Relaxed point defects in La4MgSi4 (Pnma)

Each is one defect in a periodic cell, named by the atoms that it adds and removes. Nearby atoms may have rearranged, and its site needn't be the most stable one. Unless it was free, the lattice is the bulk crystal's, which may come from another functional.

One La vacancy (La31Mg8Si32), relaxed in r2SCAN:
71
Lattice="-7.4438 0 8.204 0 0 16.408 -14.8876 15.45 16.408" pbc="T T T"
Si -1.077 0.534 4.328
Si -3.86 3.858 4.642
La -2.408 1.998 6.7
Si -4.831 0.517 7.969
Mg -4.877 3.789 8.509
La -7.25 6.199 9.745
La -7.256 1.505 9.757
La -3.607 1.413 10.751
Si -5.664 3.847 11.235
Mg -8.608 3.846 12.005
Si -1.128 0.481 12.53
Si -8.506 7.217 12.52
Si -3.848 3.846 12.811
La -6.119 2.011 13.827
La -6.112 5.713 13.818
La -11.346 9.307 13.86
La -2.4 2.011 14.898
La -9.851 5.745 14.911
Si -12.957 11.597 15.291
Si -7.586 3.866 15.894
Si -4.804 0.527 16.211
Si -12.274 7.291 16.198
Si -10.095 8.268 16.643
Mg -4.892 3.859 16.727
Si -14.747 11.594 16.924
Si -9.412 3.854 17.474
La -12.463 9.919 17.932
La -7.28 1.517 17.965
La -7.267 6.2 17.956
La -3.529 1.519 18.972
La -11.004 6.231 18.961
La -16.201 9.746 18.99
La -16.125 13.458 18.977
Si -5.672 3.857 19.455
Mg -8.629 3.861 20.193
Si -13.76 8.228 20.265
Si -8.522 7.201 20.727
Mg -13.665 11.77 20.775
Si -16.653 11.631 21.536
La -6.135 1.992 22.018
La -6.111 5.714 22.041
La -18.796 13.959 22.024
La -11.36 9.27 22.07
La -15.091 9.313 23.031
La -9.837 5.707 23.096
La -15.081 13.959 23.07
Si -12.944 11.617 23.565
Si -7.573 3.85 24.096
Mg -17.523 11.773 24.307
Si -12.243 7.201 24.399
Si -10.07 8.228 24.842
Si -17.566 14.902 24.792
Si -14.783 11.613 25.125
Si -9.388 3.858 25.679
La -12.497 9.743 26.11
La -10.981 6.208 27.181
La -16.195 9.731 27.209
La -16.281 13.436 27.17
Si -18.431 11.576 28.217
Si -13.778 8.22 28.484
Si -21.231 14.931 28.55
Mg -13.749 11.624 29.021
Si -16.632 11.587 29.793
La -18.774 13.946 30.265
La -15.043 9.231 31.275
La -15.01 13.96 31.33
Mg -17.411 11.615 32.511
Si -17.514 14.928 33.044
La -19.943 13.445 34.328
Si -18.468 11.631 36.364
Si -21.291 14.893 36.7

One Mg vacancy (La32Mg7Si32), relaxed in r2SCAN:
71
Lattice="-7.4438 0 8.204 0 0 16.408 -14.8876 15.45 16.408" pbc="T T T"
Si -1.091 0.545 4.328
Si -3.842 3.862 4.651
La -2.426 2.018 6.754
Si -4.842 0.399 7.938
La -7.204 1.598 9.722
La -7.204 6.127 9.722
La -3.573 1.627 10.657
Si -5.738 3.862 11.349
Mg -8.603 3.862 12.034
Si -1.097 0.547 12.506
Si -8.534 7.18 12.532
Si -3.866 3.862 12.83
La -6.116 2.003 13.842
La -6.116 5.722 13.842
La -11.345 9.258 13.829
La -2.415 1.996 14.885
La -9.87 5.707 14.958
Si -12.945 11.587 15.339
Si -7.543 3.862 15.878
Si -12.285 7.326 16.142
Si -4.808 0.498 16.198
Si -10.092 8.286 16.607
Mg -4.869 3.862 16.724
Si -14.767 11.587 16.92
Si -9.294 3.862 17.493
La -12.498 9.754 17.933
La -7.237 1.522 17.964
La -7.237 6.203 17.964
La -11.017 6.098 18.861
La -3.525 1.517 18.962
La -16.203 9.72 18.997
La -16.203 13.455 18.997
Si -5.659 3.862 19.484
Mg -8.592 3.862 20.229
Si -13.801 8.216 20.282
Si -8.541 7.178 20.71
Mg -13.72 11.587 20.827
Si -16.652 11.587 21.563
La -11.341 9.232 22.046
La -18.789 13.917 22.033
La -6.115 2.025 22.057
La -6.115 5.7 22.057
La -9.859 5.729 23.088
La -15.067 9.243 23.062
La -15.067 13.932 23.062
Si -12.935 11.587 23.55
Si -7.651 3.862 24.069
Mg -17.444 11.587 24.306
Si -12.251 7.227 24.402
Si -10.075 8.25 24.831
Si -17.536 14.889 24.811
Si -14.76 11.587 25.135
Si -9.42 3.862 25.659
La -12.491 9.74 26.128
La -19.941 13.421 26.137
La -10.969 6.208 27.166
La -16.217 9.724 27.205
La -16.217 13.451 27.205
Si -18.472 11.587 28.198
Si -13.802 8.216 28.494
Si -21.244 14.959 28.486
Mg -13.731 11.587 29.019
Si -16.652 11.587 29.778
La -18.784 13.943 30.25
La -15.06 9.232 31.271
La -15.06 13.943 31.271
Mg -17.446 11.587 32.512
Si -17.519 14.925 33.035
La -19.935 13.435 34.332
Si -18.47 11.587 36.382
Si -21.246 14.959 36.698

One Si vacancy (La32Mg8Si31), relaxed in r2SCAN:
71
Lattice="-7.4438 0 8.204 0 0 16.408 -14.8876 15.45 16.408" pbc="T T T"
Si -1.079 0.544 4.307
Si -3.881 3.862 4.636
La -2.426 2.011 6.695
Si -4.861 0.506 7.981
Mg -4.837 3.862 8.512
La -7.289 1.575 9.734
La -7.289 6.15 9.734
La -3.55 1.502 10.764
Si -5.68 3.862 11.242
Mg -8.64 3.862 11.987
Si -1.103 0.506 12.532
Si -8.522 7.181 12.511
Si -3.842 3.862 12.837
La -6.111 2.031 13.82
La -6.111 5.694 13.82
La -11.354 9.239 13.841
La -9.87 5.714 14.899
La -2.295 2.087 14.956
Si -12.934 11.587 15.344
Si -7.59 3.862 15.88
Si -4.773 0.562 16.165
Si -12.304 7.219 16.185
Si -10.081 8.233 16.616
Mg -4.855 3.862 16.75
Si -14.755 11.587 16.923
Si -9.406 3.862 17.474
La -12.491 9.732 17.922
La -7.272 1.526 17.95
La -7.272 6.199 17.95
La -3.567 1.518 18.988
La -10.994 6.223 18.968
La -16.206 9.723 18.993
La -16.206 13.452 18.993
Si -5.709 3.862 19.472
Mg -8.614 3.862 20.251
Si -13.793 8.192 20.263
Si -8.547 7.219 20.736
Mg -13.712 11.587 20.813
Si -16.663 11.587 21.558
La -6.137 2.057 21.995
La -6.137 5.668 21.995
La -11.325 9.213 22.043
La -18.798 13.936 22.045
La -15.071 9.238 23.046
La -15.071 13.937 23.046
La -9.739 5.638 23.16
Si -12.93 11.587 23.532
Mg -17.44 11.587 24.293
Si -12.217 7.163 24.369
Si -10.057 8.2 24.823
Si -17.525 14.942 24.82
Si -14.742 11.587 25.119
Si -9.509 3.862 25.752
La -12.484 9.72 26.102
La -19.934 13.443 26.126
La -11.011 6.207 27.192
La -16.203 9.732 27.193
La -16.203 13.443 27.193
Si -18.467 11.587 28.189
Si -13.797 8.214 28.487
Si -21.237 14.983 28.467
Mg -13.723 11.587 29.022
Si -16.644 11.587 29.772
La -18.769 13.962 30.247
La -15.042 9.199 31.281
La -15.042 13.976 31.281
Mg -17.426 11.587 32.488
Si -17.5 14.975 33.027
La -19.928 13.455 34.306
Si -18.479 11.587 36.375
Si -21.241 14.961 36.691
